Relaxed point defects in Fe4Si2Ge2HfZr3 (Pmm2)

Each is one defect in a periodic cell, named by the atoms that it adds and removes. Nearby atoms may have rearranged, and its site needn't be the most stable one. Unless it was free, the lattice is the bulk crystal's, which may come from another functional.

One Hf vacancy (Fe16Ge8Hf3Si8Zr12, net moment 38.8 μB), relaxed in r2SCAN:
47
Lattice="5.2633 -5.2669 -6.8799 5.2633 5.2669 -6.8799 5.2633 5.2669 6.8799" pbc="T T T"
Zr 7.889 2.643 -9.259
Zr 13.165 2.643 -9.259
Ge 10.527 2.528 -8.569
Si 7.946 0 -8.527
Fe 6.566 -1.272 -6.876
Fe 9.197 -1.296 -6.889
Fe 6.566 1.272 -6.876
Fe 9.197 1.296 -6.889
Fe 6.583 3.982 -6.901
Fe 9.233 3.988 -6.885
Fe 11.821 3.988 -6.885
Fe 14.47 3.982 -6.901
Si 5.263 5.267 -5.271
Si 5.263 0 -5.203
Ge 7.887 2.643 -5.207
Ge 13.166 2.643 -5.207
Si 10.527 5.267 -5.209
Zr 5.263 -2.628 -4.502
Zr 7.904 0 -4.466
Zr 5.263 2.628 -4.502
Zr 10.527 2.625 -4.505
Zr 7.901 5.267 -4.464
Zr 13.152 5.267 -4.464
Hf 5.263 0 -2.387
Zr 2.625 2.624 -2.379
Zr 7.901 2.624 -2.379
Hf 10.527 5.267 -2.398
Si 2.641 0 -1.658
Si 7.885 0 -1.658
Ge 10.527 2.641 -1.676
Ge 5.263 2.739 -1.689
Ge 10.527 7.892 -1.676
Si 7.844 5.267 -1.647
Fe 1.32 1.285 -0.021
Fe 3.969 1.279 -0.005
Fe 6.558 1.279 -0.005
Fe 9.207 1.285 -0.021
Fe 6.593 3.971 -0.009
Fe 9.224 3.994 0.004
Fe 9.224 6.539 0.004
Fe 6.593 6.563 -0.009
Si 5.263 5.267 1.629
Ge 2.624 2.624 1.673
Ge 7.903 2.624 1.673
Zr 5.263 2.642 2.375
Zr 7.886 5.267 2.414
Hf 5.263 5.267 4.463

One Zr vacancy (Fe16Ge8Hf4Si8Zr11, net moment 38.9 μB), relaxed in r2SCAN:
47
Lattice="5.2633 -5.2669 -6.8799 5.2633 5.2669 -6.8799 5.2633 5.2669 6.8799" pbc="T T T"
Hf 10.518 -0.006 -9.285
Zr 7.895 2.633 -9.238
Ge 10.646 2.633 -8.579
Si 7.895 0.011 -8.532
Fe 6.572 -1.271 -6.891
Fe 9.218 -1.271 -6.891
Fe 6.569 1.299 -6.884
Fe 9.222 1.299 -6.884
Fe 6.569 3.968 -6.884
Fe 9.222 3.968 -6.884
Fe 11.826 3.999 -6.892
Fe 14.49 3.999 -6.892
Si 5.271 -0.006 -5.198
Si 10.519 -0.006 -5.198
Ge 7.895 2.633 -5.212
Si 5.271 5.273 -5.198
Si 10.519 5.273 -5.198
Zr 5.263 -2.633 -4.5
Zr 7.895 0.001 -4.459
Zr 5.256 2.633 -4.499
Zr 10.534 2.633 -4.499
Zr 7.895 5.266 -4.459
Zr 13.158 5.258 -4.461
Hf 5.255 0.006 -2.405
Zr 2.632 2.633 -2.379
Zr 7.895 2.633 -2.368
Hf 10.535 5.261 -2.405
Si 7.895 -0.062 -1.652
Si 2.632 -0.011 -1.652
Ge 5.272 2.633 -1.668
Ge 10.518 2.633 -1.668
Si 7.895 5.329 -1.652
Ge 10.408 7.9 -1.699
Fe 1.308 1.271 -0.011
Fe 3.955 1.271 -0.011
Fe 6.583 1.281 0.005
Fe 9.207 1.281 0.005
Fe 6.583 3.985 0.005
Fe 9.207 3.985 0.005
Fe 6.563 6.534 -0.012
Fe 9.227 6.534 -0.012
Ge 2.632 2.633 1.649
Ge 7.895 7.9 1.632
Ge 7.895 2.633 1.675
Zr 5.264 2.633 2.38
Zr 7.895 5.276 2.419
Hf 5.272 5.273 4.475

One Fe vacancy (Fe15Ge8Hf4Si8Zr12, net moment 36.6 μB), relaxed in r2SCAN:
47
Lattice="5.2633 -5.2669 -6.8799 5.2633 5.2669 -6.8799 5.2633 5.2669 6.8799" pbc="T T T"
Zr 7.898 2.636 -9.27
Ge 10.532 2.627 -8.556
Si 7.898 0.007 -8.532
Fe 9.222 -1.276 -6.889
Fe 6.571 -1.236 -6.883
Fe 6.573 1.279 -6.882
Fe 9.218 1.277 -6.882
Fe 6.568 3.976 -6.883
Fe 9.22 3.983 -6.879
Fe 11.835 3.987 -6.883
Fe 14.478 3.982 -6.887
Si 5.26 5.264 -5.25
Si 5.26 0.006 -5.214
Ge 7.897 2.627 -5.225
Si 10.531 5.261 -5.214
Zr 5.268 -2.638 -4.526
Zr 7.901 -0.011 -4.453
Zr 5.26 2.635 -4.491
Zr 10.522 2.636 -4.476
Zr 7.89 5.272 -4.481
Zr 13.159 5.26 -4.449
Hf 5.26 -0.007 -2.418
Zr 2.628 2.629 -2.354
Zr 7.909 2.637 -2.388
Hf 5.259 5.261 -2.423
Hf 10.52 5.252 -2.413
Zr 7.899 7.902 -2.406
Si 7.889 -0.007 -1.652
Ge 5.274 2.634 -1.671
Si 7.89 5.27 -1.656
Ge 10.523 7.891 -1.669
Si 2.63 -0.002 -1.611
Ge 10.543 2.61 -1.598
Fe 3.99 1.264 -0.011
Fe 6.573 1.278 -0.002
Fe 9.187 1.261 0.004
Fe 6.574 3.989 -0.003
Fe 9.213 3.991 0.003
Fe 6.573 6.544 -0.003
Fe 9.215 6.542 -0.003
Ge 2.617 2.615 1.585
Ge 7.887 2.634 1.656
Si 5.268 5.271 1.668
Ge 7.889 7.894 1.663
Zr 5.252 2.636 2.386
Zr 7.899 5.262 2.438
Hf 5.265 5.267 4.491

One Ge vacancy (Fe16Ge7Hf4Si8Zr12, net moment 38.6 μB), relaxed in r2SCAN:
47
Lattice="5.2633 -5.2669 -6.8799 5.2633 5.2669 -6.8799 5.2633 5.2669 6.8799" pbc="T T T"
Hf 10.527 0.047 -9.247
Zr 7.979 2.633 -9.216
Zr 13.075 2.633 -9.216
Si 7.899 0.005 -8.511
Fe 6.567 -1.281 -6.873
Fe 9.211 -1.258 -6.869
Fe 6.576 1.279 -6.874
Fe 9.274 1.34 -6.936
Fe 11.779 1.34 -6.936
Fe 9.274 3.927 -6.936
Fe 11.779 3.927 -6.936
Fe 6.576 3.988 -6.874
Fe 14.478 3.988 -6.874
Si 5.263 0 -5.208
Si 10.527 0.005 -5.219
Ge 7.897 2.633 -5.226
Ge 13.156 2.633 -5.226
Si 5.263 5.267 -5.208
Si 10.527 5.262 -5.219
Zr 5.263 -2.633 -4.508
Zr 5.263 2.633 -4.478
Zr 10.527 2.633 -4.503
Zr 7.889 -0.003 -4.439
Zr 7.889 5.27 -4.439
Zr 13.164 5.27 -4.439
Hf 5.263 -0.047 -2.367
Zr 2.635 2.633 -2.377
Zr 7.892 2.633 -2.377
Hf 10.527 5.268 -2.409
Ge 10.527 2.633 -1.666
Ge 10.527 7.9 -1.677
Si 2.635 -0.005 -1.632
Si 7.892 -0.005 -1.632
Ge 5.263 2.633 -1.647
Si 7.892 5.271 -1.632
Fe 1.304 1.281 0.007
Fe 3.948 1.258 0.011
Fe 6.579 1.258 0.011
Fe 9.223 1.281 0.007
Fe 6.579 4.009 0.011
Fe 9.223 3.986 0.007
Fe 9.214 6.545 0.006
Ge 2.631 2.633 1.66
Ge 7.896 2.633 1.66
Zr 5.263 2.633 2.388
Zr 7.901 5.263 2.441
Hf 5.263 5.266 4.471

One Si vacancy (Fe16Ge8Hf4Si7Zr12, net moment 38.7 μB), relaxed in r2SCAN:
47
Lattice="5.2633 -5.2669 -6.8799 5.2633 5.2669 -6.8799 5.2633 5.2669 6.8799" pbc="T T T"
Zr 7.901 2.627 -9.282
Si 7.891 0 -8.533
Ge 10.527 2.639 -8.549
Fe 6.573 -1.279 -6.89
Fe 9.216 -1.278 -6.887
Fe 6.573 1.279 -6.89
Fe 9.216 1.278 -6.887
Fe 9.211 3.988 -6.89
Fe 11.842 3.988 -6.89
Fe 6.536 4.022 -6.849
Fe 14.517 4.022 -6.849
Si 5.263 0 -5.217
Ge 7.89 2.637 -5.235
Si 10.527 5.267 -5.223
Zr 5.263 -2.675 -4.529
Zr 7.894 0 -4.455
Zr 10.527 2.636 -4.5
Zr 5.263 2.675 -4.529
Zr 7.86 5.267 -4.487
Zr 13.193 5.267 -4.487
Hf 5.263 0 -2.425
Zr 2.638 2.64 -2.402
Zr 7.889 2.64 -2.402
Hf 10.527 5.267 -2.43
Zr 7.889 7.893 -2.402
Hf 5.263 5.267 -2.337
Ge 5.263 2.628 -1.669
Ge 10.527 2.635 -1.67
Si 7.899 5.267 -1.653
Ge 10.527 7.899 -1.67
Si 2.632 0 -1.647
Si 7.895 0 -1.647
Fe 1.273 1.245 0.031
Fe 9.254 1.245 0.031
Fe 3.948 1.279 -0.01
Fe 6.579 1.279 -0.01
Fe 6.574 3.989 -0.007
Fe 9.217 3.988 -0.01
Fe 6.574 6.545 -0.007
Fe 9.217 6.546 -0.01
Ge 2.627 2.629 1.645
Ge 7.9 2.629 1.645
Ge 7.9 7.904 1.645
Si 5.263 5.267 1.661
Zr 5.263 2.631 2.38
Zr 7.896 5.267 2.425
Hf 5.263 5.267 4.479
